Relaxed point defects in Mg3Sn3Al2Ga8P16 (Pmn21)

Each is one defect in a periodic cell, named by the atoms that it adds and removes. Nearby atoms may have rearranged, and its site needn't be the most stable one. Unless it was free, the lattice is the bulk crystal's, which may come from another functional.

One interstitial P atom (Al8Ga32Mg12P65Sn12, charge +2, atomic moments summing to 0.5 μB), loosely relaxed in r2SCAN:
129
Lattice="-7.889 0 6.493 -7.889 0 -6.493 0 -27.4649 0" pbc="T T T"
P -7.891 -23.943 -5.06
P -9.733 -24.976 -4.171
P -6.049 -24.976 -4.171
P -9.871 -4.585 -4.153
P -5.912 -4.585 -4.151
P -9.912 -18.064 -4.123
P -5.871 -18.064 -4.123
P -7.891 -14.806 -4.09
P -9.856 -11.544 -4.099
P -5.926 -11.544 -4.099
P -7.891 -21.802 -3.979
P -7.891 -8.227 -3.996
P -7.891 -1.309 -4.003
Ga -9.85 -15.859 -3.251
Ga -5.932 -15.859 -3.251
Ga -7.891 -12.6 -3.258
Ga -9.878 -9.341 -3.251
Ga -5.904 -9.341 -3.251
Sn -7.891 -5.821 -3.262
Al -9.876 -2.427 -3.263
Al -5.907 -2.426 -3.262
Mg -11.846 -19.32 -3.213
Mg -3.936 -19.32 -3.213
Sn -7.891 -19.183 -3.234
Sn -7.891 -26.465 -3.116
Ga -9.944 -22.757 -3.121
Ga -5.838 -22.757 -3.12
P -13.841 -9.372 -0.887
P -9.829 -9.373 -0.887
P -5.952 -9.373 -0.888
P -1.94 -9.372 -0.887
P -13.817 -2.459 -0.912
P -9.84 -2.468 -0.908
P -5.942 -2.468 -0.907
P -1.966 -2.459 -0.912
P -11.775 -26.305 -0.756
P -4.007 -26.304 -0.756
P -13.807 -22.926 -0.813
P -9.853 -22.91 -0.799
P -5.929 -22.911 -0.799
P -1.975 -22.926 -0.813
P -13.793 -15.89 -0.848
P -9.872 -15.901 -0.848
P -5.909 -15.9 -0.848
P -1.987 -15.89 -0.848
P -11.833 -12.628 -0.844
P -7.89 -12.611 -0.846
P -3.949 -12.629 -0.844
P -11.832 -5.784 -0.753
P -3.95 -5.785 -0.753
P -7.891 -5.701 -0.754
P -11.837 -19.239 -0.708
P -7.89 -19.219 -0.721
P -3.944 -19.238 -0.708
P -7.892 -26.207 -0.644
Al -13.741 -25.184 -0.113
Al -2.041 -25.184 -0.113
Al -9.882 -25.112 0.032
Al -5.901 -25.113 0.032
Sn -11.832 -21.639 0.047
Mg -7.891 -21.602 0.046
Sn -3.95 -21.639 0.047
Ga -13.812 -18.076 0.009
Ga -9.848 -18.094 0.01
Ga -5.932 -18.093 0.01
Ga -1.969 -18.075 0.009
Ga -11.833 -14.82 -0.011
Ga -7.891 -14.826 -0.009
Ga -3.948 -14.82 -0.011
Ga -13.793 -11.556 -0.011
Ga -9.875 -11.556 -0.01
Ga -5.905 -11.555 -0.01
Ga -1.989 -11.556 -0.011
Sn -11.835 -8.202 -0.002
Sn -3.947 -8.203 -0.002
Mg -7.891 -8.102 -0.005
Ga -13.788 -4.654 -0.016
Ga -9.876 -4.659 -0.01
Ga -5.907 -4.659 -0.009
Ga -1.994 -4.654 -0.018
Sn -11.826 -1.282 -0.033
Sn -3.957 -1.281 -0.032
Mg -7.891 -1.219 0.005
P -9.871 -4.559 2.346
P -5.911 -4.56 2.346
P -9.887 -25.021 2.398
P -5.896 -25.021 2.398
P -9.895 -18.064 2.373
P -5.888 -18.064 2.373
P -11.834 -14.825 2.401
P -7.891 -14.805 2.403
P -3.947 -14.825 2.4
P -9.854 -11.541 2.395
P -5.928 -11.541 2.395
P -11.835 -8.238 2.506
P -7.89 -8.217 2.502
P -3.946 -8.238 2.506
P -11.848 -1.297 2.48
P -3.935 -1.296 2.48
P -7.891 -1.237 2.512
P -11.79 -21.74 2.563
P -7.891 -21.668 2.565
P -3.993 -21.74 2.563
Mg -11.821 -26.371 3.216
Mg -3.962 -26.371 3.216
Sn -7.892 -26.304 3.219
Ga -9.849 -15.864 3.238
Ga -5.932 -15.864 3.237
Ga -11.835 -12.597 3.237
Ga -7.891 -12.601 3.235
Ga -3.947 -12.597 3.237
Ga -9.877 -9.337 3.243
Ga -5.903 -9.338 3.243
Mg -11.829 -5.84 3.226
Sn -7.891 -5.802 3.228
Mg -3.952 -5.84 3.226
Al -9.861 -2.385 3.222
Al -5.922 -2.385 3.223
Ga -9.819 -22.829 3.289
Ga -5.963 -22.829 3.29
Sn -7.891 -19.219 3.268
P -7.891 -12.608 5.647
P -7.891 -26.233 5.737
P -7.891 -5.688 5.736
P -7.891 -19.165 5.772
Mg -7.891 -21.538 6.422
Ga -7.89 -14.824 6.482
Mg -7.89 -8.094 6.483
Mg -7.892 -1.209 6.453

One interstitial P atom (Al8Ga32Mg12P65Sn12, charge -2, atomic moments summing to 0.5 μB), loosely relaxed in r2SCAN:
129
Lattice="-7.889 0 6.493 -7.889 0 -6.493 0 -27.4649 0" pbc="T T T"
Mg -7.895 -8.076 -6.486
Mg -7.845 -1.155 -6.333
P -6.064 -0.097 -4.685
P -9.833 -25.041 -4.16
P -9.97 -4.708 -4.187
P -5.948 -4.419 -4.165
P -5.907 -18.072 -4.102
P -9.924 -18.047 -4.108
P -7.892 -14.799 -4.075
P -9.857 -11.527 -4.083
P -5.924 -11.528 -4.084
P -5.889 -24.693 -4.031
P -7.864 -21.607 -3.972
P -7.881 -8.181 -3.974
P -8.28 -1.362 -3.79
Al -6.006 -2.126 -3.397
Mg -4.065 -26.359 -3.341
Mg -11.793 -26.335 -3.262
Sn -7.798 -26.267 -3.31
Ga -7.891 -12.597 -3.252
Ga -3.949 -12.612 -3.251
Sn -7.893 -5.713 -3.28
Al -10.142 -2.556 -3.258
Ga -9.778 -22.872 -3.243
Ga -5.835 -22.587 -3.211
Mg -11.836 -19.383 -3.225
Mg -3.93 -19.295 -3.209
Sn -7.931 -19.241 -3.222
Ga -9.855 -15.878 -3.244
Ga -5.937 -15.892 -3.243
Ga -9.868 -9.307 -3.244
Ga -5.906 -9.309 -3.244
P -5.919 -2.396 -1.007
P -9.819 -22.928 -0.875
P -5.887 -22.855 -0.859
P -1.945 -22.916 -0.873
P -13.848 -9.379 -0.874
P -9.839 -9.368 -0.873
P -5.947 -9.377 -0.875
P -1.954 -9.362 -0.871
P -9.896 -2.516 -0.927
P -13.828 -2.44 -0.939
P -1.877 -2.433 -0.872
P -3.937 -26.265 -0.789
P -7.85 -26.171 -0.774
P -13.771 -23.058 -0.834
P -13.805 -15.923 -0.83
P -9.873 -15.919 -0.833
P -5.913 -15.917 -0.829
P -1.976 -15.918 -0.834
P -11.838 -12.644 -0.831
P -7.894 -12.613 -0.833
P -3.945 -12.642 -0.832
P -3.971 -5.752 -0.794
P -7.892 -5.69 -0.767
P -11.793 -26.308 -0.737
P -11.844 -19.269 -0.716
P -7.899 -19.234 -0.706
P -3.945 -19.249 -0.697
P -11.854 -5.779 -0.73
Mg -7.919 -1.164 -0.155
Ga -5.926 -4.559 -0.069
Sn -3.931 -1.227 -0.076
Al -9.849 -25.142 -0.027
Al -5.878 -25.099 -0.046
Al -1.978 -25.132 -0.034
Mg -15.708 -21.72 -0.003
Sn -11.832 -21.732 0.004
Mg -7.872 -21.663 0.033
Ga -13.823 -18.144 0.016
Ga -9.864 -18.14 0.016
Ga -5.937 -18.133 0.027
Ga -1.961 -18.133 0.018
Ga -11.838 -14.848 -0.002
Ga -7.894 -14.841 -0.002
Ga -3.944 -14.846 -0.002
Ga -0.003 -14.839 -0.002
Ga -13.794 -11.555 -0.001
Ga -9.882 -11.551 -0.002
Ga -5.903 -11.557 -0.002
Ga -1.991 -11.547 -0.002
Sn -11.848 -8.173 0.006
Mg -7.887 -8.075 -0.016
Sn -3.96 -8.143 -0.006
Ga -13.82 -4.59 -0.021
Ga -9.876 -4.635 0.011
Ga -1.997 -4.62 -0.049
Sn -3.911 -21.689 0.05
Sn -11.826 -1.26 0.054
Al -13.773 -25.327 0.19
P -9.91 -25.055 2.343
P -5.879 -25.038 2.332
P -5.925 -4.544 2.306
P -9.872 -18.061 2.386
P -5.898 -18.092 2.398
P -11.835 -14.836 2.417
P -7.889 -14.806 2.416
P -3.952 -14.831 2.416
P -5.928 -11.557 2.407
P -9.864 -11.532 2.411
P -9.831 -4.577 2.366
P -4.037 -1.291 2.447
P -7.837 -1.179 2.403
P -7.837 -21.726 2.55
P -11.704 -21.637 2.513
P -3.968 -8.257 2.51
P -11.839 -8.19 2.522
P -7.882 -8.248 2.496
P -3.887 -21.782 2.559
P -11.597 -1.428 2.551
Sn -7.892 -26.244 3.217
Ga -9.838 -15.888 3.249
Ga -7.896 -12.608 3.242
Ga -3.948 -12.611 3.243
Ga -5.916 -9.358 3.248
Sn -7.873 -5.814 3.214
Mg -11.884 -5.723 3.182
Al -5.97 -2.349 3.196
Ga -9.829 -22.876 3.253
Ga -5.864 -22.89 3.305
Sn -7.897 -19.315 3.276
Ga -5.937 -15.902 3.251
Ga -9.881 -9.313 3.25
Mg -4.034 -5.863 3.254
Al -9.636 -2.4 3.253
P -7.904 -26.208 5.72
P -7.893 -12.613 5.659
P -7.891 -5.703 5.727
P -7.893 -19.264 5.793

One interstitial Mg atom (Al8Ga32Mg13P64Sn12, charge +2), relaxed in r2SCAN:
129
Lattice="-7.889 0 6.493 -7.889 0 -6.493 0 -27.4649 0" pbc="T T T"
Mg -7.89 -8.124 -6.477
Mg -7.89 -3.383 -5.473
P -9.897 -25.026 -4.139
P -5.883 -25.026 -4.139
P -9.895 -18.099 -4.128
P -5.886 -18.099 -4.128
P -7.891 -14.838 -4.087
P -9.856 -11.572 -4.094
P -5.925 -11.573 -4.093
P -9.817 -4.538 -4.129
P -5.964 -4.539 -4.128
P -7.89 -21.697 -3.993
P -7.891 -8.267 -3.97
P -7.89 -1.219 -3.985
Sn -7.89 -26.179 -3.269
Ga -9.849 -15.913 -3.253
Ga -5.932 -15.913 -3.254
Ga -7.891 -12.646 -3.254
Ga -9.847 -22.821 -3.248
Ga -5.933 -22.821 -3.249
Sn -7.89 -19.274 -3.242
Ga -9.89 -9.389 -3.233
Ga -5.891 -9.389 -3.233
Sn -7.891 -5.902 -3.175
Al -9.886 -2.329 -3.183
Al -5.895 -2.329 -3.183
P -13.792 -22.887 -0.895
P -9.859 -22.924 -0.894
P -5.922 -22.923 -0.895
P -1.989 -22.887 -0.895
P -13.843 -9.394 -0.871
P -9.813 -9.409 -0.871
P -5.968 -9.409 -0.871
P -1.937 -9.394 -0.872
P -7.89 -26.205 -0.756
P -13.8 -15.929 -0.849
P -9.869 -15.928 -0.848
P -5.912 -15.928 -0.849
P -1.981 -15.929 -0.848
P -11.836 -12.662 -0.838
P -7.889 -12.651 -0.843
P -3.946 -12.662 -0.838
P -11.738 -5.844 -0.757
P -4.044 -5.844 -0.757
P -13.853 -2.464 -0.799
P -1.928 -2.464 -0.799
P -9.865 -2.438 -0.835
P -5.918 -2.438 -0.835
P -11.845 -26.271 -0.718
P -3.936 -26.272 -0.718
P -11.829 -19.241 -0.743
P -7.89 -19.246 -0.732
P -3.952 -19.241 -0.743
P -7.891 -5.698 -0.678
Ga -13.641 -4.742 -0.063
Ga -2.14 -4.741 -0.064
Al -9.872 -25.102 -0.025
Al -5.907 -25.101 -0.024
Al -13.763 -25.045 -0.005
Al -2.019 -25.045 -0.005
Mg -7.891 -21.654 -0.016
Sn -11.82 -21.648 -0.013
Sn -3.961 -21.648 -0.013
Ga -13.823 -18.134 0.001
Ga -9.843 -18.131 0.001
Ga -5.937 -18.131 0.001
Ga -1.958 -18.134 0.001
Ga -11.836 -14.871 -0.008
Ga -7.89 -14.876 -0.006
Ga -3.946 -14.871 -0.008
Ga -13.797 -11.603 -0.006
Ga -9.87 -11.611 -0.007
Ga -5.91 -11.61 -0.006
Ga -1.984 -11.603 -0.007
Sn -11.823 -8.277 0.02
Sn -3.958 -8.278 0.019
Mg -7.891 -8.127 0.034
Mg -7.891 -1.141 0.037
Ga -9.857 -4.615 0.053
Ga -5.926 -4.615 0.053
Sn -11.838 -1.193 0.056
Sn -3.944 -1.194 0.056
P -9.891 -25.014 2.335
P -5.89 -25.014 2.335
P -9.894 -18.098 2.365
P -5.887 -18.098 2.365
P -11.834 -14.858 2.405
P -3.947 -14.858 2.405
P -7.891 -14.833 2.407
P -9.856 -11.564 2.401
P -5.924 -11.563 2.401
P -9.869 -4.537 2.414
P -5.912 -4.537 2.414
P -11.837 -21.778 2.496
P -3.944 -21.778 2.496
P -7.891 -21.695 2.501
P -11.84 -8.241 2.523
P -7.89 -8.231 2.541
P -3.94 -8.241 2.523
P -11.813 -1.284 2.572
P -3.968 -1.284 2.571
P -7.89 -1.171 2.577
Sn -7.891 -26.175 3.201
Ga -9.851 -22.821 3.238
Ga -5.93 -22.821 3.238
Mg -11.835 -19.372 3.243
Mg -3.946 -19.372 3.243
Ga -9.848 -15.913 3.24
Ga -5.933 -15.912 3.239
Ga -11.833 -12.645 3.242
Ga -7.89 -12.639 3.238
Ga -3.947 -12.644 3.242
Mg -11.838 -5.84 3.21
Sn -7.89 -5.822 3.242
Mg -3.943 -5.84 3.209
Mg -11.821 -26.293 3.255
Mg -3.96 -26.293 3.256
Sn -7.891 -19.274 3.252
Ga -9.885 -9.372 3.257
Ga -5.896 -9.371 3.257
Al -9.818 -2.348 3.29
Al -5.963 -2.348 3.289
P -7.891 -26.004 5.705
P -7.891 -12.643 5.65
P -7.89 -19.242 5.76
P -7.89 -5.69 5.777
Mg -7.89 -0.865 6.359
Mg -7.89 -21.646 6.477
Ga -7.891 -14.873 6.487

One interstitial Mg atom (Al8Ga32Mg13P64Sn12, charge +1, atomic moments summing to 0.4 μB), relaxed in r2SCAN:
129
Lattice="-7.889 0 6.493 -7.889 0 -6.493 0 -27.4649 0" pbc="T T T"
Mg -7.891 -8.113 -6.475
Mg -7.891 -3.389 -5.502
P -9.824 -4.539 -4.151
P -5.957 -4.539 -4.151
P -9.901 -25.019 -4.137
P -5.879 -25.019 -4.138
P -9.894 -18.098 -4.126
P -5.888 -18.098 -4.126
P -7.891 -14.838 -4.086
P -9.858 -11.574 -4.091
P -5.922 -11.574 -4.091
P -7.89 -21.7 -3.991
P -7.891 -8.273 -3.972
P -7.891 -1.232 -4.013
Sn -7.89 -26.197 -3.272
Ga -9.849 -15.915 -3.253
Ga -5.932 -15.914 -3.253
Ga -7.89 -12.643 -3.255
Mg -11.845 -26.306 -3.235
Mg -3.935 -26.306 -3.235
Ga -9.852 -22.828 -3.246
Ga -5.928 -22.827 -3.247
Mg -3.946 -19.372 -3.248
Sn -7.891 -19.283 -3.242
Ga -9.884 -9.383 -3.236
Ga -5.897 -9.383 -3.237
Sn -7.891 -5.885 -3.17
Al -9.878 -2.339 -3.199
Al -5.904 -2.339 -3.2
P -13.792 -22.885 -0.891
P -9.857 -22.919 -0.891
P -5.924 -22.919 -0.891
P -1.99 -22.885 -0.891
P -13.842 -9.392 -0.867
P -9.812 -9.417 -0.872
P -5.968 -9.417 -0.872
P -1.94 -9.392 -0.867
P -9.828 -2.447 -0.851
P -5.953 -2.447 -0.851
P -13.801 -15.929 -0.846
P -9.87 -15.929 -0.846
P -5.912 -15.93 -0.846
P -1.98 -15.93 -0.846
P -11.836 -12.664 -0.837
P -7.89 -12.654 -0.841
P -3.945 -12.665 -0.836
P -11.719 -5.846 -0.763
P -4.062 -5.845 -0.763
P -13.882 -2.446 -0.804
P -1.898 -2.446 -0.804
P -11.839 -26.274 -0.713
P -3.942 -26.273 -0.714
P -7.891 -26.187 -0.748
P -11.83 -19.24 -0.741
P -7.89 -19.245 -0.73
P -3.951 -19.24 -0.741
P -7.891 -5.725 -0.66
Ga -13.629 -4.727 -0.081
Ga -2.152 -4.727 -0.082
Al -13.75 -25.05 -0.002
Al -9.879 -25.105 -0.02
Al -5.902 -25.104 -0.02
Al -2.031 -25.05 -0.002
Sn -11.819 -21.653 -0.009
Mg -7.89 -21.658 -0.013
Sn -3.962 -21.652 -0.009
Ga -13.822 -18.136 0.001
Ga -9.846 -18.133 0.001
Ga -5.934 -18.133 0.001
Ga -1.958 -18.136 0.001
Ga -11.836 -14.87 -0.007
Ga -7.891 -14.875 -0.007
Ga -3.945 -14.871 -0.007
Ga -13.795 -11.595 -0.005
Ga -9.871 -11.608 -0.005
Ga -5.91 -11.608 -0.005
Ga -1.986 -11.594 -0.005
Sn -11.816 -8.264 0.016
Sn -3.965 -8.263 0.016
Mg -7.89 -8.138 0.042
Sn -11.827 -1.219 0.044
Sn -3.954 -1.219 0.043
Mg -7.89 -1.13 0.037
Ga -9.838 -4.618 0.054
Ga -5.944 -4.618 0.054
P -9.896 -25.012 2.339
P -5.885 -25.012 2.339
P -9.892 -18.097 2.367
P -5.889 -18.097 2.367
P -11.833 -14.86 2.407
P -3.948 -14.86 2.407
P -7.891 -14.833 2.408
P -9.856 -11.563 2.404
P -5.924 -11.563 2.403
P -9.87 -4.533 2.416
P -5.911 -4.533 2.415
P -11.834 -21.77 2.501
P -3.946 -21.77 2.501
P -7.89 -21.698 2.504
P -11.839 -8.243 2.524
P -7.89 -8.227 2.549
P -3.942 -8.243 2.524
P -11.81 -1.291 2.576
P -3.971 -1.291 2.576
P -7.89 -1.169 2.573
Sn -7.89 -26.176 3.208
Ga -9.853 -22.828 3.243
Ga -5.927 -22.828 3.243
Mg -3.947 -19.372 3.245
Ga -9.847 -15.914 3.241
Ga -5.934 -15.914 3.24
Ga -11.833 -12.643 3.242
Ga -7.89 -12.636 3.239
Ga -3.947 -12.644 3.241
Mg -11.849 -5.831 3.204
Mg -3.933 -5.831 3.204
Sn -7.891 -19.283 3.252
Ga -9.882 -9.365 3.26
Ga -5.899 -9.364 3.26
Sn -7.891 -5.804 3.255
Al -9.814 -2.342 3.299
Al -5.966 -2.343 3.299
P -7.891 -25.981 5.711
P -7.891 -12.639 5.653
P -7.89 -19.245 5.763
P -7.89 -5.687 5.783
Mg -7.891 -0.855 6.355
Mg -7.891 -21.654 6.479
Ga -7.891 -14.867 6.486

One interstitial Ga atom (Al8Ga33Mg12P64Sn12, charge +3), loosely relaxed in r2SCAN:
129
Lattice="-7.889 0 6.493 -7.889 0 -6.493 0 -27.4649 0" pbc="T T T"
Mg -7.891 -8.09 -6.48
Ga -7.892 -3.374 -5.446
P -9.783 -4.507 -4.161
P -6 -4.506 -4.161
P -9.899 -25.017 -4.136
P -5.88 -25.018 -4.137
P -9.887 -18.086 -4.128
P -5.892 -18.087 -4.128
P -7.89 -14.832 -4.09
P -9.853 -11.564 -4.095
P -5.926 -11.565 -4.095
P -7.889 -21.695 -3.989
P -7.891 -8.265 -3.975
P -7.89 -1.23 -3.982
Sn -7.889 -26.165 -3.266
Ga -7.89 -12.64 -3.255
Ga -9.847 -22.825 -3.24
Ga -5.932 -22.826 -3.24
Mg -11.835 -19.376 -3.244
Mg -3.943 -19.377 -3.244
Sn -7.889 -19.289 -3.227
Ga -9.849 -15.908 -3.246
Ga -5.93 -15.908 -3.247
Ga -9.89 -9.378 -3.236
Ga -5.891 -9.378 -3.238
Sn -7.891 -5.905 -3.163
Al -9.897 -2.312 -3.175
Al -5.884 -2.312 -3.173
P -13.795 -22.89 -0.891
P -9.858 -22.916 -0.888
P -5.921 -22.916 -0.889
P -1.983 -22.891 -0.891
P -13.847 -9.377 -0.875
P -9.806 -9.406 -0.876
P -5.975 -9.406 -0.878
P -1.935 -9.377 -0.873
P -7.89 -26.19 -0.751
P -13.801 -15.915 -0.848
P -9.87 -15.917 -0.846
P -5.909 -15.916 -0.846
P -1.978 -15.915 -0.847
P -11.835 -12.644 -0.842
P -7.889 -12.642 -0.846
P -3.944 -12.645 -0.843
P -11.711 -5.849 -0.779
P -4.072 -5.847 -0.779
P -13.821 -2.463 -0.813
P -1.96 -2.464 -0.812
P -9.855 -2.428 -0.832
P -5.923 -2.429 -0.831
P -11.842 -26.26 -0.72
P -3.937 -26.258 -0.72
P -11.831 -19.24 -0.737
P -7.889 -19.238 -0.72
P -3.947 -19.24 -0.737
P -7.893 -5.696 -0.673
Ga -13.616 -4.729 -0.096
Ga -2.164 -4.732 -0.097
Al -13.765 -25.056 0
Al -9.875 -25.098 -0.017
Al -5.905 -25.098 -0.018
Al -2.013 -25.056 0.001
Sn -11.823 -21.653 -0.003
Mg -7.889 -21.65 -0.008
Sn -3.955 -21.654 -0.004
Ga -13.82 -18.116 0.002
Ga -9.847 -18.116 0.003
Ga -5.931 -18.115 0.002
Ga -1.959 -18.116 0.002
Ga -7.89 -14.854 -0.006
Ga -11.836 -14.845 -0.009
Ga -3.943 -14.845 -0.009
Ga -13.796 -11.58 -0.005
Ga -9.868 -11.595 -0.005
Ga -5.911 -11.595 -0.006
Ga -1.984 -11.581 -0.005
Sn -11.815 -8.272 0.008
Sn -3.968 -8.271 0.008
Mg -7.89 -8.119 0.037
Ga -9.851 -4.608 0.046
Ga -5.934 -4.609 0.046
Mg -7.889 -1.128 0.042
Sn -11.825 -1.179 0.052
Sn -3.955 -1.176 0.052
P -9.885 -25.009 2.341
P -5.893 -25.009 2.34
P -9.884 -18.084 2.366
P -5.895 -18.085 2.366
P -11.833 -14.85 2.401
P -7.89 -14.819 2.405
P -3.946 -14.849 2.401
P -9.858 -11.552 2.4
P -5.921 -11.553 2.399
P -9.876 -4.53 2.405
P -5.905 -4.53 2.405
P -11.837 -21.775 2.505
P -3.941 -21.774 2.504
P -7.889 -21.697 2.505
P -11.841 -8.235 2.512
P -7.89 -8.215 2.545
P -3.94 -8.235 2.512
P -11.809 -1.271 2.567
P -3.971 -1.271 2.567
P -7.891 -1.166 2.576
Sn -7.888 -26.178 3.217
Ga -9.852 -22.826 3.245
Ga -5.927 -22.826 3.245
Ga -9.847 -15.904 3.245
Ga -5.932 -15.905 3.245
Ga -11.835 -12.635 3.239
Ga -7.89 -12.622 3.239
Ga -3.944 -12.635 3.24
Mg -11.848 -5.831 3.188
Sn -7.892 -5.8 3.241
Mg -3.934 -5.832 3.188
Mg -11.819 -26.287 3.257
Mg -3.96 -26.287 3.256
Sn -7.889 -19.293 3.266
Ga -9.881 -9.355 3.257
Ga -5.899 -9.356 3.255
Al -9.822 -2.34 3.277
Al -5.959 -2.339 3.277
P -7.89 -12.623 5.648
P -7.89 -26.04 5.726
P -7.89 -19.237 5.772
P -7.889 -5.645 5.777
Mg -7.89 -0.932 6.359
Mg -7.889 -21.647 6.484
Ga -7.889 -14.845 6.486

One interstitial Ga atom (Al8Ga33Mg12P64Sn12, charge +1), relaxed in r2SCAN:
129
Lattice="-7.889 0 6.493 -7.889 0 -6.493 0 -27.4649 0" pbc="T T T"
Mg -7.89 -8.093 -6.487
Ga -7.893 -23.873 -5.407
P -9.877 -25.047 -4.139
P -5.909 -25.047 -4.14
P -9.903 -18.077 -4.118
P -5.879 -18.078 -4.119
P -7.89 -14.813 -4.086
P -9.855 -11.544 -4.091
P -5.925 -11.544 -4.091
P -9.866 -4.571 -4.129
P -5.914 -4.571 -4.129
P -7.893 -21.697 -4.027
P -7.89 -8.222 -3.979
P -7.89 -1.254 -3.975
Ga -9.85 -15.879 -3.253
Ga -5.93 -15.879 -3.253
Ga -7.89 -12.608 -3.254
Sn -7.893 -26.344 -3.196
Ga -9.901 -22.817 -3.209
Ga -5.886 -22.818 -3.211
Mg -11.842 -19.354 -3.233
Mg -3.94 -19.354 -3.232
Sn -7.891 -19.236 -3.227
Ga -9.877 -9.339 -3.241
Ga -5.903 -9.339 -3.241
Sn -7.89 -5.81 -3.243
Al -9.857 -2.396 -3.249
Al -5.924 -2.396 -3.248
P -9.848 -22.924 -0.859
P -5.938 -22.923 -0.86
P -13.839 -9.37 -0.874
P -9.83 -9.369 -0.875
P -5.949 -9.369 -0.875
P -1.941 -9.37 -0.874
P -9.834 -2.464 -0.888
P -5.947 -2.464 -0.888
P -13.824 -2.448 -0.886
P -1.96 -2.447 -0.886
P -13.81 -22.929 -0.83
P -1.975 -22.93 -0.831
P -13.789 -15.889 -0.844
P -9.871 -15.904 -0.846
P -5.909 -15.904 -0.846
P -1.991 -15.889 -0.843
P -11.83 -12.627 -0.837
P -7.89 -12.612 -0.84
P -3.95 -12.627 -0.837
P -11.765 -26.328 -0.748
P -4.021 -26.328 -0.747
P -7.893 -26.205 -0.696
P -11.835 -19.243 -0.722
P -7.891 -19.227 -0.715
P -3.946 -19.243 -0.722
P -11.834 -5.775 -0.735
P -3.946 -5.775 -0.735
P -7.891 -5.705 -0.734
Al -13.687 -25.192 -0.062
Al -2.1 -25.192 -0.061
Al -9.864 -25.118 0.012
Al -5.923 -25.117 0.011
Sn -11.816 -21.658 0.02
Sn -3.97 -21.659 0.019
Mg -7.893 -21.633 0.021
Ga -13.801 -18.08 0.01
Ga -9.849 -18.103 0.004
Ga -5.932 -18.103 0.003
Ga -1.98 -18.081 0.011
Ga -11.829 -14.821 -0.009
Ga -7.89 -14.833 -0.008
Ga -3.95 -14.821 -0.008
Ga -13.791 -11.556 -0.005
Ga -9.874 -11.553 -0.004
Ga -5.905 -11.553 -0.004
Ga -1.988 -11.556 -0.005
Sn -11.835 -8.191 0.013
Sn -3.945 -8.191 0.013
Mg -7.89 -8.101 0.011
Ga -13.794 -4.639 0.006
Ga -9.871 -4.647 0.007
Ga -5.91 -4.648 0.007
Ga -1.987 -4.639 0.006
Sn -11.821 -1.282 0
Sn -3.962 -1.281 0.001
Mg -7.891 -1.185 0.014
P -9.882 -25.032 2.382
P -5.904 -25.033 2.38
P -9.904 -18.069 2.367
P -5.879 -18.069 2.366
P -11.835 -14.829 2.404
P -7.89 -14.812 2.408
P -3.945 -14.829 2.405
P -9.854 -11.543 2.403
P -5.926 -11.543 2.403
P -9.864 -4.56 2.365
P -5.917 -4.559 2.365
P -11.802 -21.767 2.536
P -3.983 -21.766 2.536
P -7.891 -21.68 2.546
P -11.833 -8.231 2.523
P -7.89 -8.218 2.519
P -3.946 -8.23 2.523
P -11.836 -1.314 2.51
P -3.946 -1.314 2.51
P -7.891 -1.219 2.535
Mg -11.821 -26.368 3.227
Mg -3.964 -26.368 3.227
Sn -7.893 -26.271 3.238
Sn -7.891 -19.23 3.233
Ga -9.851 -15.875 3.241
Ga -5.929 -15.876 3.241
Ga -11.835 -12.605 3.242
Ga -7.89 -12.608 3.24
Ga -3.945 -12.605 3.242
Mg -11.832 -5.825 3.243
Sn -7.89 -5.802 3.25
Mg -3.949 -5.824 3.243
Al -9.851 -2.381 3.245
Al -5.931 -2.381 3.245
Ga -9.831 -22.846 3.275
Ga -5.951 -22.848 3.276
Ga -9.876 -9.339 3.253
Ga -5.903 -9.339 3.253
P -7.891 -19.111 5.732
P -7.89 -12.61 5.654
P -7.894 -26.19 5.767
P -7.89 -5.69 5.759
Mg -7.893 -21.461 6.367
Ga -7.89 -14.829 6.485
Mg -7.892 -1.175 6.488
